Relaxed structures from a DFT study of these cases:
- bis(cyclopentadienyl)dimethylhafnium adsorbed on a full inhibitor layer of 3-hexyne (bound by hexyne → C6H9* + ½ H2; 3.4 per nm²) on bare W(110)
- the reaction HfCp2Me2 → Hf(C5H5)2Me* + Me* (HfCp2Me2 = bis(cyclopentadienyl)dimethylhafnium) at a full inhibitor layer of 3-hexyne (bound by hexyne → C6H9* + ½ H2; 3.4 per nm²) on bare W(110)
- bis(cyclopentadienyl)dimethylhafnium adsorbed on a full inhibitor layer of 3-hexyne (bound by hexyne → C6H9* + ½ H2; 3.4 per nm²), less one molecule per cell, on bare W(110)
- the reaction HfCp2Me2 → Hf(C5H5)2Me* + Me* (HfCp2Me2 = bis(cyclopentadienyl)dimethylhafnium) at a full inhibitor layer of 3-hexyne (bound by hexyne → C6H9* + ½ H2; 3.4 per nm²), less one molecule per cell, on bare W(110)

They can include metastable forms and reference structures, such as a clean host or a free molecule. Learned potentials proposed many of the starting structures, and made any amorphous part.

A slab (C42H61HfW84), relaxed in r2SCAN+rVV10 with the first 42 atoms held:
188
Lattice="12.9382 0 0 -5.9863 11.47 0 0 0 30" pbc="T T F"
W 3.862 0.273 6
W 11.586 0.819 6
W 6.373 1.365 6
W 1.159 1.912 6
W 8.883 2.458 6
W 3.669 3.004 6
W -1.545 3.55 6
W 6.179 4.096 6
W 0.965 4.643 6
W 8.69 5.189 6
W 3.476 5.735 6
W -1.738 6.281 6
W 5.986 6.827 6
W 0.772 7.374 6
W 8.497 7.92 6
W 3.283 8.466 6
W -1.931 9.012 6
W 5.793 9.558 6
W 0.579 10.104 6
W -4.635 10.651 6
W 3.09 11.197 6
W 0 0 8.235
W 7.724 0.546 8.235
W 2.51 1.092 8.235
W 10.235 1.639 8.235
W 5.021 2.185 8.235
W -0.193 2.731 8.235
W 7.531 3.277 8.235
W 2.317 3.823 8.235
W 10.042 4.37 8.235
W 4.828 4.916 8.235
W -0.386 5.462 8.235
W 7.338 6.008 8.235
W 2.124 6.554 8.235
W -3.09 7.101 8.235
W 4.635 7.647 8.235
W -0.579 8.193 8.235
W 7.145 8.739 8.235
W 1.931 9.285 8.235
W -3.283 9.832 8.235
W 4.441 10.378 8.235
W -0.772 10.924 8.235
W 8.518 7.916 10.444
W -4.638 10.645 10.433
W 3.85 0.293 10.475
W 11.562 0.8 10.497
W 6.364 1.361 10.471
W 1.155 1.917 10.484
W 8.882 2.434 10.461
W 3.672 3.027 10.453
W -1.541 3.553 10.475
W 6.173 4.084 10.483
W 0.973 4.654 10.492
W 8.689 5.172 10.462
W 3.473 5.74 10.464
W -1.734 6.293 10.453
W 5.991 6.823 10.482
W 0.777 7.374 10.474
W 3.303 8.472 10.515
W -1.924 9.026 10.484
W 5.81 9.561 10.464
W 0.578 10.099 10.479
W 3.071 11.185 10.485
W 2.518 1.099 12.615
W 10.037 4.366 12.597
W 7.361 6.004 12.643
W -3.097 7.063 12.628
W 7.125 8.738 12.621
W -3.308 9.841 12.633
W 0.058 0.038 12.704
W 7.734 0.527 12.666
W 10.201 1.679 12.663
W 4.98 2.184 12.732
W -0.205 2.736 12.679
W 7.545 3.277 12.656
W 2.331 3.826 12.675
W 4.841 4.943 12.666
W -0.421 5.446 12.672
W 2.161 6.579 12.742
W 4.658 7.657 12.687
W -0.583 8.179 12.665
W -0.765 10.971 12.743
W 1.881 9.275 12.764
W 4.461 10.386 12.769
C -1.622 9.546 14.091
C 5.843 3.536 14.161
C 0.597 3.997 14.217
C 6.636 4.714 14.222
C 1.226 5.27 14.162
C -2.382 8.354 14.172
C 6.228 10.153 14.154
C 2.838 10.583 14.228
C 9.392 0.421 14.254
C 5.55 8.907 14.257
C -0.911 10.475 14.931
C 6.811 11.219 14.935
C 5.147 2.547 14.955
C 1.777 6.322 14.983
H 2.947 8.675 15.117
C 2.324 9.56 15.086
H 3.381 3.717 15.231
H 1.049 7.089 15.235
H 0.036 10.059 15.218
H -0.23 2.349 15.311
H -3.242 6.753 15.308
H -4.198 10.359 15.338
H 12.065 0.412 15.386
H 5.789 1.804 15.421
H 10.488 1.908 15.358
H 7.556 6.279 15.362
H 8.056 2.496 15.508
C 0.243 3.317 15.53
C 7.262 5.232 15.516
C -2.779 7.732 15.502
C 9.729 1.135 15.558
H 8.21 4.697 15.64
H 4.654 7.458 15.551
C 5.408 8.245 15.619
H 3.546 0.307 15.662
C 3.947 2.956 15.771
H 3.667 5.627 15.784
H 6.35 7.72 15.796
C -4.934 11.005 15.821
H 3.268 2.122 15.946
H -1.57 4.436 15.903
H 1.532 0.493 16.032
H 1.177 3.064 16.043
H -0.829 6.954 15.963
H -3.565 8.348 15.957
C -1.63 11.169 16.048
C 2.723 6.051 16.122
C 8.535 1.814 16.215
H 10.19 0.427 16.255
C -0.663 4.133 16.438
C 1.695 9.799 16.442
H 7.789 1.089 16.537
C -1.609 7.54 16.453
H 1.133 10.727 16.52
H 5.028 0.345 16.615
H 4.351 9.878 16.574
H 5.466 5.583 16.697
H 2.936 6.973 16.67
H -1.178 8.497 16.746
H 1.034 8.976 16.73
H 4.211 3.376 16.751
H -0.158 5.038 16.78
C 6.44 5.104 16.788
C 5.123 9.152 16.809
H -2.065 10.449 16.757
H -5.192 10.561 16.793
H 2.294 5.349 16.851
H 6.28 4.055 17.034
H 8.851 2.384 17.093
H 6.012 9.699 17.115
H 2.48 9.846 17.206
H -0.952 3.55 17.316
H -1.92 7.006 17.354
H 6.965 5.573 17.624
H 4.785 8.558 17.662
H 5.777 2.024 17.846
H 2.95 0.957 17.91
H 1.964 3.446 18.146
H 4.302 4.808 18.661
C 2.489 1.38 18.789
C 5.89 1.854 18.907
C 1.958 2.683 18.909
H -0.921 11.276 19.17
C 5.517 0.684 19.606
H 6.816 3.75 19.613
C 4.108 4.68 19.732
C 6.442 2.765 19.841
H 3.174 5.21 19.95
C 2.326 0.727 20.038
C 1.471 2.837 20.226
H 4.915 5.2 20.262
H -3.359 11.187 20.271
Hf 3.992 2.538 20.391
H 1.047 3.738 20.642
C 1.69 1.628 20.92
C 5.805 0.883 20.973
C 6.386 2.167 21.116
H 5.613 0.183 21.772
H 1.445 1.438 21.953
H 6.71 2.611 22.043
C 3.824 2.969 22.583
H 2.893 3.493 22.819
H 4.653 3.609 22.904
H 3.857 2.074 23.216

A slab (C42H61HfW84), relaxed in r2SCAN+rVV10 with the first 42 atoms held:
188
Lattice="12.9382 0 0 -5.9863 11.47 0 0 0 30" pbc="T T F"
W 3.862 0.273 6
W 11.586 0.819 6
W 6.373 1.365 6
W 1.159 1.912 6
W 8.883 2.458 6
W 3.669 3.004 6
W -1.545 3.55 6
W 6.179 4.096 6
W 0.965 4.643 6
W 8.69 5.189 6
W 3.476 5.735 6
W -1.738 6.281 6
W 5.986 6.827 6
W 0.772 7.374 6
W 8.497 7.92 6
W 3.283 8.466 6
W -1.931 9.012 6
W 5.793 9.558 6
W 0.579 10.104 6
W -4.635 10.651 6
W 3.09 11.197 6
W 0 0 8.235
W 7.724 0.546 8.235
W 2.51 1.092 8.235
W 10.235 1.639 8.235
W 5.021 2.185 8.235
W -0.193 2.731 8.235
W 7.531 3.277 8.235
W 2.317 3.823 8.235
W 10.042 4.37 8.235
W 4.828 4.916 8.235
W -0.386 5.462 8.235
W 7.338 6.008 8.235
W 2.124 6.554 8.235
W -3.09 7.101 8.235
W 4.635 7.647 8.235
W -0.579 8.193 8.235
W 7.145 8.739 8.235
W 1.931 9.285 8.235
W -3.283 9.832 8.235
W 4.441 10.378 8.235
W -0.772 10.924 8.235
W 8.517 7.917 10.447
W -4.635 10.643 10.435
W 3.85 0.292 10.475
W 11.563 0.801 10.497
W 6.364 1.362 10.471
W 1.155 1.915 10.484
W 8.882 2.437 10.463
W 3.672 3.026 10.451
W -1.542 3.554 10.476
W 6.173 4.085 10.482
W 0.971 4.652 10.491
W 8.688 5.174 10.465
W 3.473 5.738 10.461
W -1.736 6.293 10.455
W 5.991 6.824 10.482
W 0.775 7.372 10.468
W 3.304 8.472 10.512
W -1.924 9.026 10.486
W 5.813 9.561 10.463
W 0.578 10.099 10.479
W 3.072 11.187 10.482
W 2.518 1.097 12.613
W 10.036 4.369 12.602
W 7.358 6.006 12.645
W -3.099 7.068 12.635
W 7.126 8.738 12.632
W -3.303 9.84 12.643
W 0.052 0.037 12.699
W 7.734 0.534 12.665
W 10.195 1.681 12.662
W 4.982 2.185 12.729
W -0.209 2.737 12.682
W 7.543 3.282 12.663
W 2.328 3.825 12.671
W 4.838 4.943 12.662
W -0.421 5.446 12.674
W 2.16 6.582 12.732
W 4.659 7.657 12.687
W -0.582 8.177 12.662
W 1.873 9.279 12.74
W -0.761 10.975 12.743
W 4.46 10.386 12.761
C -1.59 9.543 14.095
C 5.833 3.539 14.163
C 0.602 3.999 14.216
C 6.617 4.724 14.229
C 1.238 5.269 14.157
C -2.369 8.362 14.181
C 6.244 10.146 14.162
C 2.854 10.563 14.218
C 9.388 0.414 14.259
C 5.528 8.916 14.264
C -0.867 10.462 14.94
C 6.794 11.245 14.926
C 5.145 2.539 14.951
C 1.799 6.319 14.975
H 2.808 8.609 15.003
C 2.316 9.571 15.077
H 3.362 3.683 15.243
H 0.093 10.052 15.204
H -0.218 2.342 15.296
H 1.068 7.076 15.253
H 12.027 0.411 15.379
H 5.794 1.801 15.411
H 7.33 6.356 15.428
H -3.316 6.845 15.375
H -4.213 10.404 15.362
H 10.53 1.792 15.465
H 8.202 2.609 15.528
C 0.258 3.306 15.525
C 7.196 5.272 15.535
H 5.066 7.236 15.489
C -2.747 7.773 15.532
C 9.711 1.071 15.598
H 8.211 4.866 15.619
C 5.261 8.304 15.627
H 3.567 0.231 15.739
H 3.704 5.611 15.715
H 1.597 0.641 15.776
C 3.936 2.917 15.768
C -4.903 11.146 15.769
H 3.27 2.069 15.918
H -1.552 4.416 15.935
H -0.856 6.822 15.877
H 1.196 3.046 16.026
H -3.435 8.466 16.031
H 4.334 8.727 16.022
C 2.774 6.037 16.088
C -1.566 11.13 16.085
C 8.534 1.821 16.209
H 10.078 0.305 16.292
H 7.348 8.32 16.251
H 7.686 1.161 16.387
C -1.542 7.483 16.409
C -0.64 4.105 16.455
C 1.792 9.807 16.474
H 5.087 0.333 16.624
H 3.015 6.952 16.631
H 1.245 10.739 16.601
H -1.005 8.4 16.653
C 6.356 8.501 16.669
H 4.19 3.317 16.759
H -0.132 5.002 16.811
C 6.435 4.971 16.816
H 2.362 5.332 16.824
H 5.422 5.373 16.798
H 1.149 8.988 16.804
H -1.936 10.391 16.812
H -5.109 10.89 16.816
H 6.37 3.895 16.978
H 6.34 9.517 17.059
H 8.817 2.276 17.162
H 2.64 9.843 17.173
H -0.92 3.504 17.324
H -1.838 6.993 17.339
H 6.2 7.817 17.505
H 6.954 5.413 17.669
H 2.946 0.916 17.874
H 5.769 1.983 17.897
H 1.923 3.382 18.178
H 4.275 4.72 18.732
C 2.471 1.304 18.761
C 1.919 2.595 18.917
C 5.867 1.792 18.956
H -0.93 11.202 19.163
C 5.492 0.605 19.625
H 6.761 3.683 19.715
C 4.045 4.582 19.795
C 6.392 2.69 19.917
C 2.298 0.607 19.985
H 3.101 5.104 19.985
C 1.413 2.698 20.231
H -3.377 11.063 20.188
Hf 3.935 2.429 20.419
H 4.83 5.101 20.356
H 0.97 3.579 20.671
C 1.639 1.47 20.888
C 5.752 0.78 21.001
C 6.318 2.066 21.179
H 5.551 0.063 21.783
H 1.383 1.243 21.911
H 6.62 2.495 22.121
C 3.726 2.819 22.616
H 2.779 3.315 22.852
H 4.535 3.475 22.954
H 3.777 1.916 23.235

A slab (C30H45W84), relaxed in r2SCAN+rVV10 with the first 42 atoms held:
159
Lattice="12.9382 0 0 -5.9863 11.47 0 0 0 25" pbc="T T F"
W 3.862 0.273 6
W 11.586 0.819 6
W 6.373 1.365 6
W 1.159 1.912 6
W 8.883 2.458 6
W 3.669 3.004 6
W -1.545 3.55 6
W 6.179 4.096 6
W 0.965 4.643 6
W 8.69 5.189 6
W 3.476 5.735 6
W -1.738 6.281 6
W 5.986 6.827 6
W 0.772 7.374 6
W 8.497 7.92 6
W 3.283 8.466 6
W -1.931 9.012 6
W 5.793 9.558 6
W 0.579 10.104 6
W -4.635 10.651 6
W 3.09 11.197 6
W 0 0 8.235
W 7.724 0.546 8.235
W 2.51 1.092 8.235
W 10.235 1.639 8.235
W 5.021 2.185 8.235
W -0.193 2.731 8.235
W 7.531 3.277 8.235
W 2.317 3.823 8.235
W 10.042 4.37 8.235
W 4.828 4.916 8.235
W -0.386 5.462 8.235
W 7.338 6.008 8.235
W 2.124 6.554 8.235
W -3.09 7.101 8.235
W 4.635 7.647 8.235
W -0.579 8.193 8.235
W 7.145 8.739 8.235
W 1.931 9.285 8.235
W -3.283 9.832 8.235
W 4.441 10.378 8.235
W -0.772 10.924 8.235
W 8.518 7.916 10.448
W -4.635 10.643 10.434
W 3.85 0.292 10.475
W 11.564 0.801 10.496
W 6.364 1.362 10.471
W 1.155 1.916 10.483
W 8.882 2.437 10.463
W 3.671 3.027 10.452
W -1.542 3.554 10.476
W 6.173 4.085 10.483
W 0.971 4.652 10.491
W 8.688 5.174 10.466
W 3.473 5.738 10.461
W -1.736 6.293 10.456
W 5.991 6.823 10.483
W 0.775 7.372 10.469
W 3.305 8.471 10.511
W -1.924 9.026 10.487
W 5.813 9.561 10.462
W 0.577 10.099 10.478
W 3.072 11.187 10.482
W 2.518 1.097 12.613
W 10.035 4.369 12.602
W 7.358 6.004 12.648
W -3.099 7.069 12.638
W 7.128 8.736 12.63
W -3.302 9.842 12.644
W 0.053 0.037 12.698
W 7.735 0.535 12.665
W 10.197 1.68 12.66
W 4.982 2.186 12.728
W -0.208 2.738 12.683
W 7.542 3.283 12.664
W 2.328 3.824 12.673
W 4.838 4.942 12.664
W -0.42 5.445 12.676
W 2.16 6.58 12.732
W 4.66 7.656 12.683
W -0.583 8.179 12.664
W 1.872 9.278 12.74
W -0.761 10.977 12.744
W 4.463 10.386 12.759
C -1.592 9.55 14.099
C 5.832 3.538 14.164
C 0.603 3.994 14.226
C 6.616 4.725 14.238
C 1.235 5.267 14.157
C -2.37 8.367 14.182
C 6.246 10.146 14.161
C 2.853 10.563 14.212
C 9.392 0.411 14.256
C 5.531 8.915 14.261
C 5.15 2.531 14.948
C -0.864 10.466 14.944
C 6.799 11.244 14.925
C 1.803 6.315 14.974
H 2.826 8.61 15.001
C 2.32 9.565 15.069
H 0.097 10.051 15.196
H -0.163 2.337 15.345
H 3.364 3.664 15.268
H 1.077 7.074 15.256
H 12.034 0.412 15.377
H 5.805 1.795 15.402
H -3.318 6.851 15.376
H -4.2 10.415 15.353
H 10.543 1.781 15.458
H 8.216 2.608 15.515
H 7.304 6.34 15.476
H 5.092 7.22 15.473
C -2.748 7.777 15.532
C 9.718 1.067 15.594
C 0.268 3.325 15.552
H 8.211 4.863 15.626
C 7.19 5.253 15.556
C 5.27 8.29 15.619
H 3.712 5.605 15.702
H 3.572 0.222 15.773
H 1.596 0.644 15.788
C 3.947 2.896 15.779
C -4.897 11.146 15.767
H 3.288 2.043 15.931
H -1.578 4.402 15.889
H -0.852 6.832 15.871
H -3.431 8.473 16.033
H 4.338 8.696 16.016
H 1.208 3.127 16.08
C 2.783 6.029 16.082
C -1.549 11.131 16.101
C 8.549 1.828 16.204
H 7.356 8.33 16.242
H 10.081 0.298 16.288
H 7.698 1.176 16.399
C -0.677 4.115 16.442
C -1.541 7.487 16.406
C 1.796 9.802 16.465
H 5.103 0.345 16.63
H 3.027 6.946 16.621
H 1.247 10.733 16.586
H -1.008 8.404 16.657
C 6.362 8.496 16.662
H 4.214 3.283 16.77
C 6.443 4.907 16.837
H -0.2 5.025 16.805
H 2.374 5.321 16.816
H 5.428 5.304 16.841
H 1.154 8.983 16.798
H -1.896 10.39 16.835
H -5.101 10.87 16.81
H 6.385 3.827 16.971
H 8.845 2.299 17.145
H 6.333 9.51 17.055
H 2.645 9.841 17.163
H -0.977 3.519 17.307
H -1.835 6.99 17.333
H 6.218 7.806 17.495
H 6.974 5.327 17.695

A slab (C42H61HfW84), relaxed in r2SCAN+rVV10 with the first 42 atoms held:
188
Lattice="12.9382 0 0 -5.9863 11.47 0 0 0 30" pbc="T T F"
W 3.862 0.273 6
W 11.586 0.819 6
W 6.373 1.365 6
W 1.159 1.912 6
W 8.883 2.458 6
W 3.669 3.004 6
W -1.545 3.55 6
W 6.179 4.096 6
W 0.965 4.643 6
W 8.69 5.189 6
W 3.476 5.735 6
W -1.738 6.281 6
W 5.986 6.827 6
W 0.772 7.374 6
W 8.497 7.92 6
W 3.283 8.466 6
W -1.931 9.012 6
W 5.793 9.558 6
W 0.579 10.104 6
W -4.635 10.651 6
W 3.09 11.197 6
W 0 0 8.235
W 7.724 0.546 8.235
W 2.51 1.092 8.235
W 10.235 1.639 8.235
W 5.021 2.185 8.235
W -0.193 2.731 8.235
W 7.531 3.277 8.235
W 2.317 3.823 8.235
W 10.042 4.37 8.235
W 4.828 4.916 8.235
W -0.386 5.462 8.235
W 7.338 6.008 8.235
W 2.124 6.554 8.235
W -3.09 7.101 8.235
W 4.635 7.647 8.235
W -0.579 8.193 8.235
W 7.145 8.739 8.235
W 1.931 9.285 8.235
W -3.283 9.832 8.235
W 4.441 10.378 8.235
W -0.772 10.924 8.235
W 8.889 2.434 10.442
W -1.743 6.302 10.436
W 8.515 7.921 10.442
W -4.633 10.657 10.442
W 3.857 0.283 10.473
W 11.56 0.796 10.483
W 6.361 1.363 10.478
W 1.158 1.927 10.497
W 3.666 3.014 10.493
W -1.546 3.558 10.458
W 6.164 4.091 10.482
W 0.972 4.66 10.48
W 8.688 5.175 10.457
W 3.469 5.717 10.495
W 5.989 6.82 10.484
W 0.779 7.378 10.466
W 3.303 8.462 10.519
W -1.922 9.031 10.482
W 5.81 9.56 10.459
W 0.58 10.098 10.477
W 3.069 11.178 10.48
W -0.258 2.753 12.628
W 7.578 3.285 12.63
W 10.036 4.373 12.58
W -0.414 5.468 12.621
W 7.344 6.015 12.641
W -3.102 7.071 12.619
W 7.119 8.744 12.611
W -3.303 9.857 12.638
W 0.056 0.044 12.704
W 7.75 0.514 12.657
W 2.503 1.088 12.679
W 10.2 1.675 12.65
W 5.04 2.182 12.712
W 4.86 4.922 12.706
W 2.162 6.557 12.743
W 4.659 7.645 12.695
W -0.592 8.189 12.653
W -0.757 10.966 12.75
W 2.326 3.765 12.796
W 1.876 9.261 12.765
W 4.466 10.38 12.761
C -1.645 9.548 14.097
C 6.201 10.163 14.138
C 9.41 0.414 14.243
C 6.106 3.388 14.22
C 0.414 4.095 14.2
C 6.666 4.697 14.227
C 1.181 5.298 14.159
C -2.366 8.33 14.186
C 2.842 10.58 14.198
C 5.558 8.894 14.257
C 2.501 2.274 14.586
H 3.339 1.589 14.776
C -0.917 10.457 14.948
C 6.859 11.167 14.946
H 2.894 3.201 15.024
C 1.823 6.283 14.988
H 1.615 1.96 15.124
C 5.571 2.429 15.11
H 7.684 6.348 15.124
C 2.338 9.578 15.084
H 6.114 1.495 15.164
H 2.968 8.699 15.158
H 0.028 10.011 15.202
H 1.192 7.105 15.314
H -4.147 10.275 15.3
H 12.162 0.397 15.415
H 10.662 1.704 15.407
H -0.248 2.455 15.431
H 10.784 4.052 15.366
C 7.396 5.324 15.419
H -3.072 6.699 15.388
C -0.059 3.531 15.537
H 8.352 4.798 15.516
H 3.744 5.462 15.501
C -2.692 7.717 15.545
C 9.81 1.031 15.578
H 8.361 2.628 15.619
H 5.034 7.275 15.561
C 5.577 8.22 15.625
H 6.627 7.942 15.769
H 3.573 0.277 15.859
C -4.947 10.768 15.856
C 2.86 5.872 15.999
H -0.65 7.182 16.005
H -3.516 8.282 15.997
C -1.318 4.203 16.06
C -1.578 11.11 16.129
H 10.167 0.231 16.236
H -1.168 5.272 16.174
C 8.728 1.841 16.279
H 0.744 3.62 16.281
H 1.47 0.17 16.355
C 4.875 2.816 16.389
H 4.54 3.85 16.366
C 1.723 9.935 16.419
H 1.128 10.845 16.389
C -1.503 7.656 16.496
H 7.878 1.224 16.567
H 4.02 2.19 16.643
H 3.176 6.724 16.608
H 7.664 10.073 16.644
H 5.12 0.237 16.699
H 2.486 5.104 16.687
C 6.738 5.386 16.796
H 5.701 5.715 16.759
H -1.185 8.645 16.812
H 1.098 9.131 16.817
H 5.474 10.032 16.828
H -1.988 10.366 16.825
C 5.124 8.999 16.854
H -1.602 3.785 17.031
H 4.044 9.014 16.953
H 9.135 2.301 17.184
H 5.582 2.717 17.223
H 2.515 10.117 17.156
H 6.768 4.411 17.28
H 11.976 1.369 17.405
H 7.29 6.089 17.425
H -1.752 7.076 17.389
H 5.531 8.53 17.754
H 0.852 5.112 18.318
C 12.062 1.295 18.479
H 3.35 4.114 18.497
H 2.591 0.028 18.551
H 7.181 10.846 18.768
H 3.729 1.317 18.963
C 12.672 0.229 19.201
C 2.774 0.86 19.235
H 11.003 3.119 19.208
C 1.298 4.654 19.19
C 2.627 4.165 19.297
C 11.521 2.198 19.431
Hf 1.065 2.236 19.629
H 2.925 0.401 20.231
C 0.684 4.501 20.461
C 12.53 0.498 20.585
C 2.824 3.697 20.609
C 11.816 1.712 20.723
H -0.324 4.791 20.714
H 3.723 3.226 20.978
C 1.617 3.878 21.338
H 6.905 11.35 21.393
H 11.559 2.193 21.655
H 1.464 3.664 22.384

A slab (C42H61HfW84), relaxed in r2SCAN+rVV10 with the first 42 atoms held:
188
Lattice="12.9382 0 0 -5.9863 11.47 0 0 0 30" pbc="T T F"
W 3.862 0.273 6
W 11.586 0.819 6
W 6.373 1.365 6
W 1.159 1.912 6
W 8.883 2.458 6
W 3.669 3.004 6
W -1.545 3.55 6
W 6.179 4.096 6
W 0.965 4.643 6
W 8.69 5.189 6
W 3.476 5.735 6
W -1.738 6.281 6
W 5.986 6.827 6
W 0.772 7.374 6
W 8.497 7.92 6
W 3.283 8.466 6
W -1.931 9.012 6
W 5.793 9.558 6
W 0.579 10.104 6
W -4.635 10.651 6
W 3.09 11.197 6
W 0 0 8.235
W 7.724 0.546 8.235
W 2.51 1.092 8.235
W 10.235 1.639 8.235
W 5.021 2.185 8.235
W -0.193 2.731 8.235
W 7.531 3.277 8.235
W 2.317 3.823 8.235
W 10.042 4.37 8.235
W 4.828 4.916 8.235
W -0.386 5.462 8.235
W 7.338 6.008 8.235
W 2.124 6.554 8.235
W -3.09 7.101 8.235
W 4.635 7.647 8.235
W -0.579 8.193 8.235
W 7.145 8.739 8.235
W 1.931 9.285 8.235
W -3.283 9.832 8.235
W 4.441 10.378 8.235
W -0.772 10.924 8.235
W 8.89 2.433 10.441
W -1.744 6.303 10.435
W 8.514 7.921 10.442
W -4.633 10.658 10.443
W 3.857 0.285 10.473
W 11.56 0.795 10.483
W 6.362 1.363 10.477
W 1.158 1.929 10.497
W 3.665 3.015 10.493
W -1.547 3.558 10.458
W 6.164 4.09 10.481
W 0.973 4.662 10.479
W 8.688 5.175 10.457
W 3.468 5.717 10.497
W 5.989 6.821 10.485
W 0.78 7.378 10.467
W 3.304 8.461 10.52
W -1.923 9.031 10.481
W 5.81 9.56 10.46
W 0.581 10.098 10.476
W 3.07 11.178 10.48
W -0.26 2.751 12.624
W 7.579 3.285 12.625
W 10.036 4.372 12.581
W -0.416 5.47 12.616
W 7.343 6.015 12.641
W -3.103 7.073 12.617
W 7.121 8.744 12.614
W -3.303 9.858 12.637
W 0.054 0.045 12.706
W 7.753 0.51 12.656
W 2.507 1.087 12.679
W 10.2 1.671 12.651
W 5.037 2.182 12.707
W 4.856 4.921 12.705
W 4.661 7.644 12.693
W -0.592 8.191 12.652
W -0.757 10.967 12.745
W 2.316 3.765 12.805
W 2.164 6.551 12.754
W 1.878 9.257 12.765
W 4.468 10.379 12.765
C -1.635 9.549 14.097
C 6.219 10.161 14.147
C 9.406 0.405 14.247
C 6.11 3.385 14.211
C 0.385 4.101 14.205
C 6.664 4.697 14.222
C 1.161 5.298 14.167
C -2.371 8.339 14.181
C 2.836 10.571 14.208
C 5.557 8.904 14.254
C 2.478 2.316 14.591
H 3.234 1.509 14.699
C -0.915 10.465 14.946
C 1.792 6.277 15.009
C 6.863 11.176 14.95
H 6.114 1.48 15.128
H 1.581 2.046 15.131
C 5.58 2.42 15.095
H 2.992 3.131 15.105
H 7.685 6.347 15.115
H 2.964 8.677 15.144
C 2.331 9.554 15.081
H 10.708 3.954 15.242
H 0.04 10.038 15.19
H 1.162 7.11 15.31
H -4.124 10.318 15.271
H 12.157 0.397 15.422
H 10.641 1.717 15.406
C 7.383 5.328 15.418
H -3.116 6.721 15.376
H -0.239 2.473 15.485
H 8.281 2.583 15.536
C -0.119 3.562 15.544
H 8.333 4.795 15.536
H 4.77 7.391 15.542
C -2.716 7.73 15.535
C 9.79 1.045 15.576
H 3.681 5.421 15.589
C 5.462 8.234 15.615
H 6.443 7.785 15.787
C -4.913 10.817 15.839
H 3.611 0.319 15.869
C -1.446 4.166 15.981
H -0.699 7.125 16.013
H -3.531 8.311 15.983
H -1.374 5.244 16.094
C 2.796 5.864 16.055
C -1.571 11.112 16.134
C 8.686 1.855 16.24
H 1.511 0.239 16.291
H 10.144 0.261 16.254
H 0.641 3.74 16.318
C 4.908 2.792 16.386
H 4.553 3.82 16.388
C 1.699 9.855 16.423
H 1.16 10.8 16.447
C -1.533 7.645 16.49
H 7.864 1.225 16.579
H 3.118 6.727 16.646
H 4.265 9.746 16.601
H 5.144 0.203 16.72
H 4.075 2.152 16.656
H 5.663 5.746 16.711
H 1.014 9.065 16.744
H -5.196 10.145 16.662
H 2.393 5.124 16.76
C 6.698 5.414 16.78
H -1.176 8.63 16.778
C 5.108 9.1 16.818
H -2.016 10.368 16.808
H -1.757 3.732 16.94
H 9.079 2.399 17.104
H 5.94 9.731 17.122
H 5.634 2.698 17.205
H 2.476 9.92 17.195
H 6.711 4.448 17.28
H 7.237 6.127 17.411
H -1.806 7.104 17.399
H 11.979 0.8 17.498
H 2.051 2.006 17.679
H 4.841 8.469 17.671
H 0.365 5.744 17.985
H 2.733 3.508 18.302
C 12.029 0.924 18.571
C 2.15 2.627 18.579
H -2.074 5.155 18.938
H 10.104 1.939 19.047
C 0.141 5.412 18.989
H 1.067 0.035 19.069
H 2.771 2.038 19.27
C 0.161 0.517 19.402
C 11.042 1.527 19.387
Hf 0.149 2.961 19.504
C -1.145 5.083 19.485
H 2.145 5.338 19.938
C 1.079 5.198 20.019
C -0.151 0.891 20.741
C 11.5 1.492 20.724
C -1 4.679 20.834
C 0.384 4.715 21.166
H -1.801 4.378 21.491
H 0.441 0.68 21.619
H 10.971 1.876 21.582
H 0.814 4.51 22.135
